Relaxed structures: amorphous Si82H18 at 2.139 g/cm³

A learned potential made each cell by melting and quenching, and DFT then relaxed it at 0 K.

A cell of the glass, at a fixed density (H20Si92), relaxed in r2SCAN+rVV10:
112
Lattice="12.6442 0 0 0 12.6442 0 0 0 12.6442" pbc="T T T"
Si 12.509 4.911 0.075
Si 3.599 10.165 0.163
Si 7.038 8.961 0.288
Si 8.73 10.551 0.356
Si 0.059 10.388 0.576
Si 0.829 8.195 0.851
Si 10.652 5.573 1.338
Si 3.878 5.872 1.263
Si 3.088 8.096 1.262
Si 0.495 1.644 1.431
Si 7.552 12.204 1.409
Si 10.605 9.832 1.461
Si 4.795 1.638 1.731
Si 6.169 5.334 1.683
Si 0.989 12.022 1.965
Si 9.371 0.907 2.175
Si 2.555 2.516 2.157
Si 3.236 11.363 2.184
Si 10.489 7.664 2.369
Si 5.791 9.039 2.493
Si 11.341 2.078 2.845
Si 6.077 3.27 2.833
Si 2.96 4.672 3.065
Si 0.043 7.731 3.051
Si 10.235 11.48 3.088
Si 10.604 4.223 3.23
Si 3.442 9.306 3.205
Si 6.603 11.109 3.201
Si 6.68 7.05 3.315
Si 4.802 12.601 3.408
Si 7.936 2.075 3.686
Si 12.375 11.645 3.895
Si 1.355 6.037 4.028
Si 8.807 7.914 3.959
H 11.504 1.575 4.25
Si 8.574 10.304 4.215
Si 2.213 1.939 4.367
H 7.275 1.02 4.524
Si 4.681 4.049 4.569
Si 0.071 9.484 4.648
Si 12.339 4.641 4.735
Si 9.114 3.641 4.919
Si 5.792 5.998 5.229
Si 2.317 9.458 5.32
Si 3.815 0.648 5.435
H 8.566 10.629 5.644
Si 0.212 0.165 5.836
Si 0.436 2.57 5.833
Si 2.151 7.152 5.921
Si 9.303 6.917 6.039
Si 7.785 5.205 6.113
Si 11.217 5.701 6.448
Si 2.291 11.731 6.379
Si 4.306 2.74 6.506
H 7.836 2.177 6.72
H 8.129 12.022 6.679
Si 10.72 3.285 6.834
Si 4.229 6.726 6.83
Si 11.478 9.597 6.762
H 8.176 9.544 7.076
H 4.918 9.826 7.302
Si 11.313 11.85 7.354
Si 2.115 3.009 7.482
H 7.659 4.651 7.489
Si 0.456 6.637 7.456
Si 9.328 8.702 7.493
Si 8.923 2.029 7.749
H 4.217 5.609 7.83
Si 9.082 12.376 7.766
Si 4.213 8.725 8.035
H 6.126 1.196 8.306
Si 5.822 2.655 8.458
Si 0.169 8.706 8.451
Si 1.097 4.802 8.712
Si 2.14 11.908 8.725
Si 11.726 3.623 8.993
H 9.619 5.854 9.003
Si 2.288 9.577 9.076
H 6.861 5.686 9.172
H 6.812 8.674 9.211
Si 12.53 12.214 9.324
Si 2.307 1.583 9.377
Si 7.95 3.087 9.542
H 5.309 12.323 9.568
Si 9.202 8.988 9.826
Si 8.459 11.358 9.8
Si 9.725 4.664 9.914
Si 5.506 8.276 9.871
H 3.033 6.859 10.003
Si 0.048 1.79 10.094
Si 4.188 2.768 10.111
H 3.835 4.218 10.186
Si 11.484 8.75 10.367
Si 1.888 6.047 10.526
Si 6.484 6.239 10.505
H 2.378 9.115 10.492
Si 6.241 11.885 10.648
Si 11.873 10.935 11.145
Si 8.209 7.518 11.415
H 4.648 2.379 11.476
Si 5.47 9.899 11.512
Si 9.825 12.024 11.524
Si 0.008 7.036 11.576
Si 7.662 2.477 11.789
H 2.442 10.616 11.973
Si 9.295 5.565 12.073
Si 11.994 2.534 12.207
H 2.577 3.423 12.247
Si 7.125 4.749 12.289
Si 9.764 1.595 12.519
Si 2.282 4.87 12.484
Si 6.222 0.759 12.551

A cell of the glass, at a fixed density (H20Si92), relaxed in r2SCAN+rVV10:
112
Lattice="12.6442 0 0 0 12.6442 0 0 0 12.6442" pbc="T T T"
Si 11.445 5.949 0.077
Si 0.449 7.571 0.083
H 10.299 2.898 0.158
Si 0.462 4.239 0.342
Si 1.435 11.324 0.325
Si 12.509 0.471 0.367
Si 5.002 3.764 0.541
Si 9.082 11.522 0.542
Si 12.324 9.696 0.661
Si 4.212 5.834 1.109
Si 1.843 5.995 1.135
H 7.935 2.755 1.256
Si 7.945 5.88 1.278
Si 7.422 10.011 1.329
Si 5.081 0.483 1.631
Si 0.336 2.308 1.739
Si 3.802 9.259 1.707
Si 3.363 11.546 1.689
Si 6.991 3.806 1.758
Si 10.705 12.576 1.826
Si 10.153 5.775 2.062
H 6.468 10.773 2.172
Si 4.149 2.496 2.331
Si 7.43 7.916 2.501
H 6.087 0.055 2.647
Si 11.639 10.64 2.699
Si 11.115 1.854 3.132
Si 5.289 8.379 3.237
Si 2.078 2.05 3.304
Si 9.926 3.839 3.413
Si 4.371 6.28 3.393
Si 2.057 6.608 3.383
H 8.461 3.533 3.479
Si 2.308 8.899 3.506
Si 5.935 3.124 3.709
Si 2.564 12.419 3.679
Si 0.985 10.769 3.818
Si 10.334 7.158 3.955
H 7.305 10.625 4.18
Si 10.429 9.457 4.286
H 6.517 1.968 4.438
H 8.314 0.966 4.496
Si 8.169 7.614 4.789
Si 5.364 4.94 5.009
Si 4.133 9.368 4.996
H 5.494 12.316 5.005
Si 1.04 3.143 5.123
Si 1.193 5.459 5.111
Si 8.318 9.991 5.075
Si 4.142 11.732 5.258
Si 11.407 1.913 5.511
Si 11.68 6.094 5.488
Si 10.506 4.131 5.69
Si 8.972 1.044 5.84
H 4.198 4.418 5.776
Si 0.51 10.87 6.012
Si 6.964 6.113 6.359
Si 11.392 9.511 6.449
Si 8.691 11.568 6.791
Si 12.393 0.243 6.942
H 5.89 1.394 7.011
Si 2.309 6.295 7.019
Si 3.35 8.382 6.982
Si 9.028 5.13 7.174
Si 7.305 1.739 7.349
Si 11.637 7.433 7.343
Si 1.678 3.085 7.371
Si 3.457 11.978 7.462
Si 2.012 10.168 7.577
H 4.781 4.066 7.799
Si 10.798 11.322 7.808
Si 1.771 0.903 8.034
Si 3.378 4.525 8.05
Si 7.461 3.903 8.165
Si 9.739 6.972 8.517
Si 6.45 6.994 8.588
H 7.615 1.096 8.672
H 10.106 2.021 8.652
Si 0.563 6.418 8.652
Si 7.412 11.056 8.652
Si 0.048 4.062 8.914
Si 8.089 8.649 8.947
Si 4.51 8.14 8.976
Si 5.148 11.81 9.056
Si 10.983 2.602 9.728
Si 1.056 10.076 9.699
H 8.112 11.575 9.875
Si 6.688 5.061 10.003
Si 11.605 11.21 10.004
H 4.977 2.483 10.086
Si 1.836 1.44 10.323
Si 3.139 4.933 10.314
Si 4.896 9.934 10.415
Si 1.08 7.845 10.469
Si 12.245 0.756 10.715
Si 3.295 7.209 10.694
Si 3.829 0.298 10.752
Si 1.324 3.67 10.849
Si 4.974 3.755 10.874
Si 9.938 6.553 10.905
Si 2.77 10.889 11.082
Si 8.754 8.564 11.189
H 8.616 1.875 11.448
H 6.633 1.498 11.51
Si 9.508 3.066 11.541
Si 8.326 5.126 11.633
Si 10.441 10.187 11.808
H 6.289 11.783 11.829
Si 6.502 9.037 12.037
Si 5.713 0.485 12.092
H 8.345 12.527 12.367
Si 4.534 7.816 12.618

A cell of the glass, at a fixed density (H20Si91), relaxed in r2SCAN+rVV10:
111
Lattice="12.5986 0 0 0 12.5986 0 0 0 12.5986" pbc="T T T"
Si 0.201 3.198 0.187
Si 0.343 7.044 0.337
Si 7.453 10.657 0.49
Si 9.818 10.724 0.494
Si 8.823 3.052 0.58
Si 0.531 11.85 0.739
Si 6.713 2.145 1.013
Si 1.006 4.954 1.246
Si 0.487 1.365 1.634
H 5.773 3.114 1.626
H 4.382 0.502 1.755
H 6.812 0.928 1.863
Si 8.163 7.824 1.939
Si 4.414 11.62 1.959
Si 4.666 7.366 2.09
H 3.367 8.098 2.056
H 2.175 9.616 2.08
Si 12.145 8.043 2.237
Si 10.071 9.205 2.288
Si 0.778 10.083 2.306
H 1.743 1.676 2.359
Si 9.558 4.193 2.494
Si 9.916 6.546 2.622
H 6.493 4.756 2.696
Si 6.474 10.89 2.693
H 3.251 11.274 2.811
H 4.453 6.111 2.868
Si 9.773 12.103 2.915
H 3.053 2.674 3.244
Si 11.426 1.104 3.291
Si 6.367 8.571 3.256
Si 0.458 4.468 3.518
Si 7.515 4.155 3.603
H 5.407 1.98 3.7
Si 11.016 3.261 4.033
Si 7.704 12.493 4.007
Si 0.274 6.744 4.077
H 3.322 7.709 4.203
Si 10.589 10.31 4.294
Si 2.271 3.188 4.408
H 4.277 0.305 4.465
Si 6.671 2.097 4.486
H 4.82 4.863 4.465
Si 0.315 10.58 4.515
H 4.159 9.818 4.725
Si 9.493 7.129 4.854
Si 2.198 7.385 5.104
Si 12.323 0.118 5.184
Si 7.719 5.715 5.284
Si 6.2 7.437 5.34
H 4.784 7.008 5.427
Si 4.003 4.248 5.551
Si 3.562 0.045 5.75
Si 1.616 1.38 5.793
Si 9.096 9.272 5.769
Si 11.58 7.054 5.979
Si 3.647 10.335 6.037
Si 8.175 11.465 6.034
Si 1.525 9.36 6.117
Si 10.277 3.42 6.343
Si 5.564 2.803 6.545
Si 10.416 12.192 6.621
Si 2.875 5.881 6.763
Si 8.47 4.705 7.183
Si 11.644 5.117 7.229
Si 4.856 0.831 7.515
Si 6.617 8.02 7.557
Si 12.429 8.732 7.604
Si 6.533 11.809 7.71
Si 10.281 1.569 7.847
Si 5.209 9.896 7.766
Si 1.249 4.601 7.917
Si 8.909 8.309 7.94
Si 1.566 2.255 7.962
Si 11.168 10.67 8.247
Si 6.527 4.078 8.253
Si 9.849 6.083 8.436
Si 3.598 6.926 8.767
Si 5.861 6.283 8.994
Si 3.155 0.933 9.13
Si 12.246 1.643 9.085
Si 3.576 9.313 9.311
Si 9.324 9.969 9.484
Si 2.099 11.402 9.585
Si 8.84 1.265 9.729
Si 0.384 7.777 9.737
Si 7.761 11.74 9.665
Si 1.768 5.895 9.774
Si 12.367 11.969 9.759
Si 7.199 2.873 10.119
Si 10.244 5.169 10.557
Si 11.636 3.176 10.791
H 3.418 3.459 11.02
Si 3.637 1.988 11.16
H 1.785 5.315 11.151
Si 6.738 6.442 11.263
Si 11.313 7.121 11.252
Si 8.191 4.553 11.476
Si 3.92 8.639 11.537
Si 9.836 8.921 11.493
Si 6.246 11.838 11.465
Si 5.874 1.556 11.553
Si 1.56 8.679 11.635
Si 10.123 1.644 11.718
Si 2.082 11.034 11.852
Si 11.272 12.158 11.95
H 2.74 1.464 12.233
H 3.744 5.583 12.331
Si 7.745 8.349 12.298
Si 4.774 6.663 12.448
Si 4.324 10.762 12.387

A cell of the glass, at a fixed density (H20Si91), relaxed in r2SCAN+rVV10:
111
Lattice="12.5986 0 0 0 12.5986 0 0 0 12.5986" pbc="T T T"
Si 10.83 2.769 0.057
H 1.443 6.69 0.056
H 3.044 5.329 0.162
H 3.78 3.049 0.334
Si 0.127 6.079 0.426
Si 8.449 8.253 0.643
Si 4.136 4.453 0.677
Si 2.901 9.645 0.678
Si 7.773 10.511 0.744
Si 6.291 7.286 1.036
H 3.945 0.113 1.097
Si 0.874 0.433 1.164
H 1.264 1.857 1.262
Si 11.402 10.507 1.344
Si 2.84 11.825 1.593
Si 6.616 1.938 1.828
Si 7.879 4.017 1.778
H 1.599 5.363 1.974
H 1.803 2.999 2.065
Si 10.079 3.367 2.149
Si 10.333 8.561 2.137
Si 4.539 8.569 2.212
Si 12.028 6.93 2.499
Si 11.844 12.416 2.795
Si 2.052 4.238 2.853
Si 6.725 5.815 2.881
Si 4.341 4.754 2.998
Si 7.435 10.861 3.036
Si 7.893 0.561 3.298
Si 10.09 1.406 3.383
Si 11.182 4.95 3.507
Si 5.153 2.565 3.608
Si 3.61 6.984 3.626
Si 1.313 7.688 3.828
Si 5.263 10.316 3.785
Si 3.246 11.528 3.849
Si 8.99 9.247 3.927
Si 7.928 7.082 4.523
Si 0.534 4.183 4.58
Si 3.474 1.181 4.662
Si 1.531 9.946 4.673
Si 12.384 11.475 4.897
Si 7.004 1.972 4.987
Si 9.537 5.335 5.184
Si 9.252 2.781 5.26
Si 10.313 10.466 5.465
Si 1.536 2.294 5.558
Si 0.847 6.252 5.651
Si 4.463 6.745 5.846
H 4.8 5.288 5.862
Si 5.636 10.055 6.164
Si 11.28 6.729 6.314
Si 6.516 7.868 6.287
Si 0.581 0.433 6.624
Si 4.086 1.309 6.94
Si 1.709 9.242 6.914
Si 10.429 8.729 7.018
Si 9.367 11.976 6.996
Si 6.358 1.194 7.105
H 3.366 4.511 7.119
Si 2.485 7.024 7.115
H 6.623 4.991 7.158
Si 9.545 1.742 7.334
Si 7.094 11.584 7.285
Si 2.806 3.161 7.355
H 0.714 4.592 7.488
Si 10.215 5.154 7.549
Si 3.653 10.329 7.584
Si 8.255 8.117 7.919
Si 2.597 12.412 7.918
Si 11.781 1.684 8.121
Si 12.106 3.986 8.116
Si 12.272 9.509 8.308
Si 6.901 4.803 8.617
Si 7.585 2.442 8.656
H 2.198 3.141 8.718
Si 10.772 11.293 8.79
Si 8.744 6.148 9.09
Si 3.107 6.919 9.378
H 5.373 12.072 9.442
Si 3.37 9.28 9.646
Si 6.8 11.664 9.73
H 9.478 2.954 9.822
Si 7.696 9.375 9.804
Si 5.291 6.113 9.862
H 1.993 9.82 9.919
Si 11.578 0.441 10.094
Si 11.893 4.823 10.244
Si 2.562 0.265 10.257
H 2.056 6.368 10.292
H 2.755 1.734 10.435
Si 7.739 1.106 10.58
Si 11.919 8.931 10.588
Si 9.833 10.083 10.557
H 3.771 12.185 10.802
Si 9.793 3.934 10.903
Si 6.219 8.002 11.016
Si 11.386 6.813 11.264
Si 9.053 6.846 11.463
Si 0.693 12.26 11.529
Si 9.882 0.897 11.605
Si 4.539 9.598 11.597
H 4.852 1.66 11.697
Si 5.816 5.429 12.031
Si 6.07 11.313 12.002
H 1.57 3.202 12.117
Si 0.237 3.862 12.148
Si 8.054 4.83 12.181
Si 6.085 1.068 12.28
Si 0.56 10.02 12.331
Si 9.759 11.368 12.519

A cell of the glass, at a fixed density (H20Si91), relaxed in r2SCAN+rVV10:
111
Lattice="12.5986 0 0 0 12.5986 0 0 0 12.5986" pbc="T T T"
Si 5.362 3.426 0.054
Si 1.654 5.61 0.22
Si 10.795 4.017 0.336
Si 1.552 7.959 0.381
Si 0.663 11.857 0.439
Si 8.686 5.013 0.644
Si 9.135 10.961 0.61
Si 1.148 1.497 0.721
Si 2.962 11.246 0.677
Si 9.741 0.662 0.98
Si 4.951 6.331 1.015
Si 11.963 7.579 1.136
Si 9.966 8.819 1.165
Si 4.519 0.271 1.355
Si 6.919 10.577 1.427
H 12.513 1.819 1.785
H 10.953 0.626 1.85
Si 2.615 9.323 1.907
Si 12.127 3.311 2.24
Si 5.323 4.318 2.226
Si 2.836 1.54 2.28
Si 1.378 4.75 2.367
Si 8.148 1.631 2.472
Si 7.589 3.957 2.55
Si 4.362 7.922 2.611
H 9.502 8.653 2.578
H 9.507 11.446 2.736
Si 6.417 12.591 2.695
Si 12.477 6.398 3.111
Si 3.217 3.595 3.325
Si 6.243 9.121 3.303
H 9.542 5.498 3.505
Si 1.092 9.834 3.603
H 3.899 7.176 3.815
H 8.012 4.328 3.929
H 8.566 7.026 3.933
Si 1.914 0.315 4.135
Si 10.103 11.719 4.093
Si 10.788 5.268 4.26
Si 11.293 2.948 4.425
Si 12.406 11.745 4.405
Si 9.391 1.424 4.5
Si 0.618 7.89 4.683
Si 7.929 8.154 4.661
Si 2.782 10.77 4.828
H 3.045 5.78 5.025
Si 5.864 12.288 5.016
Si 5.047 10.15 5.119
Si 2.469 2.285 5.276
Si 9.61 9.685 5.289
Si 2.155 6.624 5.875
Si 11.448 8.431 6.129
Si 4.332 1.11 6.211
H 5.557 3.986 6.203
H 8.39 4.713 6.185
H 6.168 6.125 6.216
Si 0.341 2.939 6.273
Si 10.981 6.14 6.406
Si 8.136 1.851 6.476
Si 6.928 7.343 6.651
Si 7.394 12.31 6.847
Si 5.981 2.71 6.857
Si 0.49 5.242 6.878
Si 11.484 11.937 6.877
Si 2.105 10.14 6.966
Si 9.286 10.915 7.221
Si 5.392 8.971 7.277
Si 9.256 4.9 7.4
Si 3.205 8.122 7.377
Si 12.508 9.96 7.65
Si 3.125 12.095 7.557
H 3.621 3.041 7.741
Si 11.671 1.563 7.878
Si 9.535 2.685 8.141
H 6.086 2.985 8.33
Si 8.024 6.473 8.58
Si 6.223 12.181 8.904
Si 0.585 5.912 9.094
Si 1.877 0.47 9.226
Si 3.37 3.39 9.167
H 1.901 3.584 9.259
Si 8.803 9.805 9.291
Si 6.473 9.902 9.337
Si 2.618 7.08 9.358
Si 4.048 11.949 9.646
Si 4.202 5.466 9.816
H 0.481 4.712 9.971
Si 0.072 9.569 9.972
Si 9.384 7.645 10.096
Si 12.056 1.336 10.234
Si 6.425 5.979 10.197
Si 11.68 7.336 10.208
Si 8.529 2.511 10.335
H 0.468 2.407 10.495
Si 3.608 1.543 10.59
H 10.208 12.169 10.632
Si 7.32 0.546 10.705
Si 0.453 11.833 10.713
Si 2.103 8.764 10.841
Si 8.944 11.426 10.953
Si 3.741 10.341 11.301
Si 7.3 4.207 11.481
H 2.637 1.832 11.711
Si 10.341 2.045 11.735
Si 5.899 9.653 11.777
Si 5.462 1.202 12.038
Si 3.738 5.025 12.029
Si 12.011 5.893 12.127
Si 6.401 7.404 12.096
Si 8.699 7.309 12.449
H 0.901 2.726 12.513

A cell of the glass, at a fixed density (H20Si91), relaxed in r2SCAN+rVV10:
111
Lattice="12.5986 0 0 0 12.5986 0 0 0 12.5986" pbc="T T T"
Si 6.399 1.197 0.11
H 7.228 12.576 0.241
H 7.298 2.388 0.279
H 10.667 2.314 0.38
H 1.426 11.224 0.378
Si 4.97 10.083 0.73
H 1.063 1.287 0.991
H 3.535 0.665 1.072
Si 0.99 6.098 1.129
Si 7.202 9.815 1.153
H 8.1 10.995 1.347
H 8.6 0.635 1.491
Si 4.098 7.994 1.547
Si 1.799 8.285 1.513
H 11.938 11.263 1.535
Si 4.477 3.589 1.553
Si 4.738 1.275 1.722
Si 10.508 8.225 1.706
H 4.407 11.075 1.696
Si 10.901 2.574 1.828
Si 8.036 5.761 1.802
Si 0.668 2.264 2.046
Si 2.187 4.235 2.065
Si 10.093 4.725 2.348
H 2.322 11.648 2.302
Si 11.722 6.35 2.525
Si 11.568 10.17 2.475
Si 6.435 4.321 2.715
Si 9.124 1.222 2.752
Si 8.716 7.73 3.117
Si 6.851 9.062 3.31
Si 0.731 9.077 3.529
Si 5.036 7.647 3.702
Si 2.697 12.088 3.681
Si 4.916 0.149 3.821
Si 7.705 2.723 3.86
Si 1.035 1.125 4.106
Si 8.788 12.117 4.322
Si 2.363 4.662 4.373
Si 6.659 11.125 4.39
Si 9.402 4.239 4.507
Si 10.603 10.707 4.465
Si 5.846 5.541 4.586
Si 12.094 7.363 4.645
Si 9.994 8.413 4.982
Si 2.112 10.264 5.002
Si 0.894 3.137 5.357
Si 4.317 3.861 5.371
Si 3.598 8.465 5.368
Si 12.17 12.359 5.406
Si 4.701 1.539 5.72
Si 11.202 3.489 5.812
Si 7.918 5.45 5.82
Si 2.586 6.419 5.934
Si 6.924 2.032 5.998
Si 8.672 0.589 6.364
Si 10.828 1.327 6.586
Si 6.679 10.327 6.625
Si 0.375 6.614 6.7
Si 8.584 8.776 6.824
H 10.689 10.886 6.819
Si 1.547 11.759 6.988
Si 4.199 5.179 7.258
Si 4.648 9.24 7.286
Si 3.076 0.999 7.431
Si 7.3 3.829 7.401
Si 1.686 2.881 7.524
Si 11.694 4.802 7.696
Si 8.241 6.707 7.744
Si 9.922 10.264 7.954
Si 8.067 11.691 7.973
Si 0.82 8.22 8.331
Si 2.542 9.887 8.278
Si 6.218 5.748 8.599
Si 11.304 1.211 8.83
Si 2.653 4.611 8.824
Si 0.129 11.924 8.947
Si 9.9 5.556 8.98
Si 5.222 7.811 9.017
Si 0.023 3.093 9.127
Si 11.827 9.785 9.175
H 7.397 9.919 9.199
Si 8.49 3.701 9.451
Si 3.561 1.142 9.784
H 6.128 2.434 9.842
Si 1.635 6.511 9.81
Si 7.742 0.017 10.022
Si 9.408 1.636 10.123
H 1.028 12.131 10.117
Si 6.514 9.315 10.237
H 2.775 0.122 10.524
Si 5.755 1.08 10.471
Si 3.551 7.569 10.587
Si 2.943 9.828 10.636
Si 2.937 3.27 10.681
Si 6.743 4.746 10.729
H 8.086 11.548 11.01
Si 10.695 6.079 11.146
Si 4.96 10.87 11.141
Si 0.67 3.211 11.405
H 9.843 1.835 11.535
Si 0.348 5.537 11.513
Si 11.7 9.859 11.461
H 11.058 11.172 11.797
Si 4.683 4.254 11.911
Si 7.928 8.567 11.923
H 9.894 5.134 11.994
Si 10.214 8.185 12.012
Si 7.088 6.461 12.322
Si 1.306 9.869 12.348
Si 4.705 6.582 12.392
